Relaxed point defects in SiC (P63mc)

Each is one defect in a periodic cell, named by the atoms that it adds and removes. Nearby atoms may have rearranged, and its site needn't be the most stable one. Unless it was free, the lattice is the bulk crystal's, which may come from another functional.

One interstitial Cl atom (C72ClSi72, charge -1), loosely relaxed in r2SCAN:
145
Lattice="9.237 0 0 4.6185 7.9994 0 0 0 20.1366" pbc="T T T"
Si 12.26 7.076 1.578
C 0.139 0.077 1.679
C 6.069 0.033 1.787
C 3.066 5.236 1.788
C 3.099 0.008 1.884
C 1.557 2.68 1.882
C 4.636 2.676 1.888
C 7.706 2.659 1.884
C 6.158 5.341 1.885
C 9.236 5.332 1.88
Si 3.095 1.787 2.509
Si 6.169 1.76 2.494
Si 9.269 1.796 2.481
Si 7.705 4.449 2.513
Si 4.609 4.463 2.495
Si 10.789 4.456 2.495
Si 6.189 7.129 2.482
Si 9.252 7.117 2.496
Cl 12.875 7.435 3.465
C 3.095 1.79 4.416
C 6.183 1.772 4.424
C 9.245 1.789 4.441
C 4.624 4.473 4.425
C 7.711 4.454 4.418
C 10.792 4.462 4.413
C 6.17 7.114 4.441
C 9.259 7.119 4.412
Si 4.637 0.897 5.047
Si 3.093 3.572 5.048
Si 6.176 3.569 5.046
Si 9.261 3.569 5.045
Si 7.72 6.24 5.045
C 12.284 7.098 5.018
Si 1.559 0.902 5.059
Si 10.712 6.188 5.145
Si 7.696 0.991 5.236
Si 4.701 6.177 5.235
C 1.561 0.906 6.969
C 4.648 0.907 6.959
C 3.105 3.579 6.959
C 6.18 3.573 6.956
C 9.267 3.579 6.956
C 7.729 6.243 6.956
C 10.773 6.224 7.029
C 7.723 0.965 7.082
C 4.692 6.214 7.081
Si 3.101 1.795 7.58
Si 6.166 1.811 7.62
Si 9.274 1.816 7.62
Si 4.648 4.441 7.621
Si 7.722 4.462 7.573
Si 10.795 4.452 7.604
Si 6.207 7.13 7.62
Si 9.25 7.129 7.603
Si 12.342 7.13 7.604
C 3.1 1.792 9.472
C 6.165 1.798 9.492
C 9.268 1.799 9.493
C 4.637 4.444 9.493
C 10.797 4.449 9.483
C 7.716 4.457 9.462
C 6.19 7.131 9.493
C 9.25 7.13 9.483
C 12.335 7.124 9.486
Si 0.019 0.013 10.1
Si 3.098 0.016 10.108
Si 6.172 0.011 10.099
Si 1.562 2.677 10.109
Si 4.629 2.674 10.114
Si 7.713 2.679 10.095
Si 3.094 5.342 10.099
Si 6.175 5.343 10.095
Si 9.253 5.344 10.091
C 0.011 0.006 11.976
C 3.09 0.008 11.981
C 6.168 0.005 11.974
C 1.553 2.672 11.982
C 4.626 2.67 11.985
C 7.707 2.673 11.973
C 3.089 5.338 11.974
C 6.169 5.337 11.973
C 9.246 5.337 11.97
Si 1.546 0.891 12.597
Si 4.627 0.89 12.598
Si 7.704 0.891 12.595
Si 3.086 3.56 12.598
Si 6.166 3.558 12.597
Si 9.243 3.558 12.596
Si 4.625 6.224 12.595
Si 7.705 6.223 12.596
Si 10.783 6.224 12.593
C 1.54 0.886 14.465
C 4.62 0.885 14.463
C 7.698 0.887 14.469
C 3.079 3.554 14.464
C 6.16 3.553 14.469
C 9.236 3.554 14.469
C 4.62 6.218 14.469
C 7.698 6.216 14.469
C 10.774 6.217 14.467
Si 3.079 1.773 15.086
Si 6.152 1.773 15.097
Si 9.236 1.774 15.098
Si 4.616 4.434 15.097
Si 7.695 4.438 15.109
Si 10.773 4.435 15.098
Si 6.158 7.105 15.097
Si 9.231 7.106 15.097
Si 12.311 7.103 15.097
C 3.073 1.767 16.946
C 6.139 1.77 16.97
C 9.236 1.768 16.972
C 4.608 4.422 16.969
C 7.689 4.432 16.994
C 10.768 4.423 16.972
C 6.155 7.103 16.971
C 9.219 7.104 16.972
C 12.304 7.097 16.975
Si 1.551 0.889 17.586
Si 4.599 0.886 17.591
Si 7.688 0.895 17.581
Si 3.073 3.531 17.591
Si 6.15 3.545 17.619
Si 9.233 3.543 17.621
Si 4.624 6.203 17.581
Si 7.69 6.215 17.622
Si 10.753 6.204 17.584
C 1.559 0.895 19.443
C 7.687 0.92 19.432
C 4.643 6.191 19.433
C 10.733 6.192 19.44
C 4.602 0.889 19.458
C 3.075 3.536 19.457
C 6.15 3.546 19.502
C 9.236 3.542 19.505
C 7.689 6.22 19.504
Si 6.15 0 20.039
Si 3.078 5.32 20.04
Si 4.622 7.998 19.994
Si 3.078 0.009 20.114
Si 1.549 2.656 20.114
Si 4.617 2.662 20.124
Si 7.693 2.659 20.115
Si 6.152 5.328 20.116
Si 9.226 5.324 20.115

One interstitial Cl atom (C72ClSi72, charge +1), loosely relaxed in r2SCAN:
145
Lattice="9.237 0 0 4.6185 7.9994 0 0 0 20.1366" pbc="T T T"
C 4.621 2.667 1.844
C 3.091 5.318 1.845
C 1.544 2.657 1.881
C 7.705 2.657 1.885
C 6.158 5.322 1.855
C 9.242 5.327 1.872
C 4.625 7.995 1.885
C 7.704 7.99 1.872
C 10.779 7.99 1.867
Si 3.103 1.777 2.465
Si 6.146 1.779 2.458
Si 9.25 1.775 2.488
Si 4.627 4.438 2.479
Si 7.695 4.449 2.47
Si 10.797 4.449 2.464
Si 6.17 7.09 2.47
Si 9.245 7.105 2.494
Si 12.321 7.084 2.458
C 3.12 1.788 4.339
C 6.137 1.792 4.324
C 7.687 4.46 4.347
C 10.815 4.46 4.338
C 6.176 7.079 4.348
C 12.326 7.07 4.324
C 4.631 4.442 4.376
C 9.249 7.108 4.392
C 9.255 1.779 4.456
Si 1.664 0.828 4.916
Si 7.612 0.83 4.867
Si 9.255 3.683 4.915
Si 4.635 0.892 5.011
Si 3.099 3.558 5.002
Si 6.169 3.555 5
Si 4.632 6.219 5
Si 7.713 6.221 5.024
Si 10.794 6.221 5.011
Si 9.288 1.799 6.595
C 7.604 0.826 6.68
C 1.632 0.861 6.776
C 9.266 3.638 6.774
C 4.621 0.893 6.919
C 3.1 3.559 6.903
C 6.177 3.552 6.903
C 4.633 6.228 6.903
C 7.703 6.218 6.93
C 10.79 6.211 6.918
Si 3.085 1.787 7.534
Si 6.16 1.776 7.524
Si 4.635 4.444 7.546
Si 7.713 4.424 7.539
Si 10.796 4.431 7.532
Si 6.155 7.121 7.542
Si 12.324 7.099 7.525
Si 9.248 7.108 7.554
Cl 8.743 1.484 8.503
C 3.077 1.775 9.439
C 4.628 4.44 9.439
C 10.782 4.428 9.438
C 9.248 7.107 9.447
C 6.175 1.781 9.465
C 7.721 4.419 9.453
C 6.157 7.128 9.456
C 12.336 7.109 9.468
C 9.291 1.796 10.054
Si 4.621 2.661 10.084
Si 3.085 5.322 10.085
Si 6.161 5.323 10.081
Si 9.249 5.325 10.085
Si 7.708 7.998 10.087
Si 10.784 7.993 10.095
Si 1.63 2.708 10.199
Si 7.639 2.719 10.279
Si 4.645 7.905 10.281
C 4.616 2.662 11.982
C 3.085 5.315 11.983
C 6.155 5.319 11.979
C 9.241 5.32 11.972
C 7.699 7.991 11.974
C 10.782 7.99 11.981
C 1.569 2.672 12.063
C 7.658 2.682 12.109
C 4.623 7.938 12.113
Si 4.619 0.879 12.607
Si 9.238 3.555 12.65
Si 7.696 6.207 12.603
Si 10.779 6.207 12.607
Si 1.551 0.871 12.651
Si 7.685 0.869 12.659
Si 3.093 3.55 12.651
Si 6.127 3.556 12.663
Si 4.616 6.174 12.665
C 1.541 0.871 14.518
C 4.615 0.874 14.489
C 7.689 0.869 14.524
C 3.086 3.545 14.522
C 6.135 3.549 14.53
C 9.235 3.544 14.516
C 4.614 6.183 14.531
C 7.692 6.204 14.486
C 10.775 6.204 14.49
Si 3.076 1.76 15.133
Si 6.147 1.76 15.135
Si 9.231 1.759 15.135
Si 7.687 4.427 15.13
Si 10.773 4.427 15.133
Si 6.152 7.087 15.132
Si 9.23 7.091 15.114
Si 12.308 7.087 15.136
Si 4.608 4.423 15.169
C 3.072 1.756 17.015
C 6.147 1.756 17.016
C 9.228 1.756 17.018
C 4.608 4.421 17.04
C 7.688 4.424 17.013
C 10.768 4.424 17.014
C 6.15 7.088 17.015
C 9.228 7.089 17.001
C 12.306 7.087 17.018
Si 1.535 0.869 17.629
Si 4.612 0.868 17.625
Si 7.69 0.869 17.629
Si 3.069 3.534 17.632
Si 6.155 3.535 17.632
Si 9.231 3.538 17.628
Si 4.613 6.205 17.633
Si 7.693 6.203 17.625
Si 10.769 6.203 17.625
C 1.538 0.873 19.513
C 4.615 0.872 19.504
C 7.694 0.873 19.513
C 3.071 3.536 19.506
C 6.161 3.538 19.509
C 9.234 3.541 19.511
C 4.617 6.211 19.51
C 7.696 6.207 19.506
C 10.772 6.206 19.505
Si 1.536 2.652 20.123
Si 4.617 2.656 20.108
Si 7.702 2.652 20.125
Si 3.081 5.317 20.109
Si 6.157 5.319 20.114
Si 9.237 5.323 20.122
Si 4.62 7.991 20.125
Si 7.701 7.985 20.122
Si 10.773 7.984 20.12

One interstitial Cl atom (C72ClSi72, atomic moments summing to 0.4 μB), loosely relaxed in r2SCAN:
145
Lattice="9.237 0 0 4.6185 7.9994 0 0 0 20.1366" pbc="T T T"
C 3.102 0.024 1.808
C 6.128 0.021 1.822
C 9.223 0.032 1.817
C 4.613 2.648 1.822
C 6.17 5.322 1.818
C 12.281 5.323 1.825
C 7.691 2.673 1.88
C 10.773 2.67 1.878
C 9.229 5.344 1.878
Si 4.613 4.415 2.394
Si 6.183 7.138 2.359
Si 12.276 7.137 2.393
Si 3.083 1.782 2.484
Si 6.153 1.787 2.489
Si 9.235 1.784 2.496
Si 10.765 4.45 2.498
Si 7.693 4.456 2.496
Si 9.233 7.131 2.484
Si 4.561 6.197 4.117
C 6.267 7.186 4.183
C 4.602 4.36 4.273
C 12.222 7.154 4.267
C 3.094 1.797 4.389
C 6.168 1.796 4.39
C 9.241 1.779 4.403
C 7.691 4.466 4.402
C 10.773 4.456 4.403
C 9.248 7.135 4.391
Si 1.571 0.903 5.001
Si 4.632 0.912 5.026
Si 7.701 0.882 5.014
Si 3.09 3.573 5.013
Si 6.145 3.581 5.013
Si 9.236 3.568 5.034
Si 10.783 6.245 5.012
Si 7.711 6.263 5.001
Cl 5.103 6.551 6.011
C 4.639 0.918 6.934
C 7.715 0.885 6.942
C 3.098 3.583 6.937
C 6.15 3.598 6.94
C 9.244 3.576 6.937
C 10.793 6.25 6.938
C 1.576 0.907 6.963
C 7.711 6.268 6.959
Si 3.103 1.802 7.575
Si 6.168 1.8 7.566
Si 9.254 1.791 7.564
Si 7.703 4.475 7.564
Si 10.785 4.466 7.562
C 4.563 6.211 7.555
Si 9.253 7.143 7.574
Si 4.61 4.372 7.714
Si 12.231 7.164 7.721
Si 6.258 7.184 7.793
C 3.098 1.797 9.477
C 6.165 1.797 9.469
C 9.247 1.793 9.46
C 7.702 4.468 9.459
C 10.785 4.464 9.458
C 9.249 7.14 9.477
C 4.625 4.422 9.571
C 6.208 7.155 9.613
C 12.284 7.152 9.576
Si 6.142 0.033 10.146
Si 9.237 0.032 10.141
Si 4.627 2.66 10.144
Si 7.704 2.685 10.088
Si 10.785 2.683 10.089
Si 6.173 5.339 10.141
Si 12.308 5.344 10.134
Si 9.242 5.354 10.089
Si 3.118 0.037 10.159
C 3.098 0.025 12.024
C 6.147 0.026 12.017
C 9.236 0.02 12.008
C 4.623 2.665 12.015
C 7.699 2.681 11.975
C 10.78 2.68 11.976
C 6.163 5.342 12.008
C 9.238 5.349 11.976
C 12.313 5.344 12.004
Si 1.54 0.904 12.616
Si 7.693 0.905 12.618
Si 3.077 3.562 12.614
Si 6.159 3.562 12.617
Si 9.236 3.567 12.597
Si 4.616 6.233 12.618
Si 7.7 6.234 12.616
Si 10.771 6.235 12.613
Si 4.62 0.902 12.65
C 1.533 0.898 14.49
C 4.613 0.897 14.511
C 7.69 0.899 14.49
C 3.071 3.56 14.488
C 6.154 3.559 14.49
C 9.231 3.562 14.478
C 4.611 6.228 14.492
C 7.693 6.227 14.489
C 10.767 6.228 14.488
Si 3.068 1.783 15.117
Si 6.151 1.783 15.118
Si 9.227 1.784 15.112
Si 4.609 4.446 15.113
Si 7.69 4.447 15.112
Si 10.765 4.447 15.111
Si 6.149 7.115 15.112
Si 9.227 7.113 15.116
Si 12.304 7.116 15.113
C 3.061 1.777 16.989
C 6.144 1.778 16.988
C 9.222 1.78 16.995
C 4.602 4.441 16.995
C 7.685 4.442 16.995
C 10.759 4.442 16.994
C 6.143 7.11 16.994
C 9.221 7.108 16.988
C 12.298 7.111 16.994
Si 1.528 0.893 17.61
Si 4.606 0.891 17.593
Si 7.682 0.895 17.608
Si 3.063 3.552 17.611
Si 6.147 3.552 17.608
Si 9.225 3.557 17.622
Si 4.604 6.223 17.61
Si 7.688 6.223 17.609
Si 10.759 6.223 17.61
C 4.61 0.893 19.449
C 1.532 0.893 19.485
C 7.678 0.896 19.482
C 6.147 3.549 19.481
C 3.067 3.55 19.485
C 9.225 3.557 19.506
C 4.604 6.223 19.486
C 7.689 6.227 19.484
C 10.759 6.227 19.485
Si 3.088 0.015 20.083
Si 6.134 0.014 20.09
Si 9.223 0.016 20.09
Si 4.61 2.654 20.089
Si 7.687 2.67 20.125
Si 10.768 2.668 20.124
Si 6.156 5.328 20.089
Si 9.226 5.34 20.124
Si 12.295 5.331 20.093
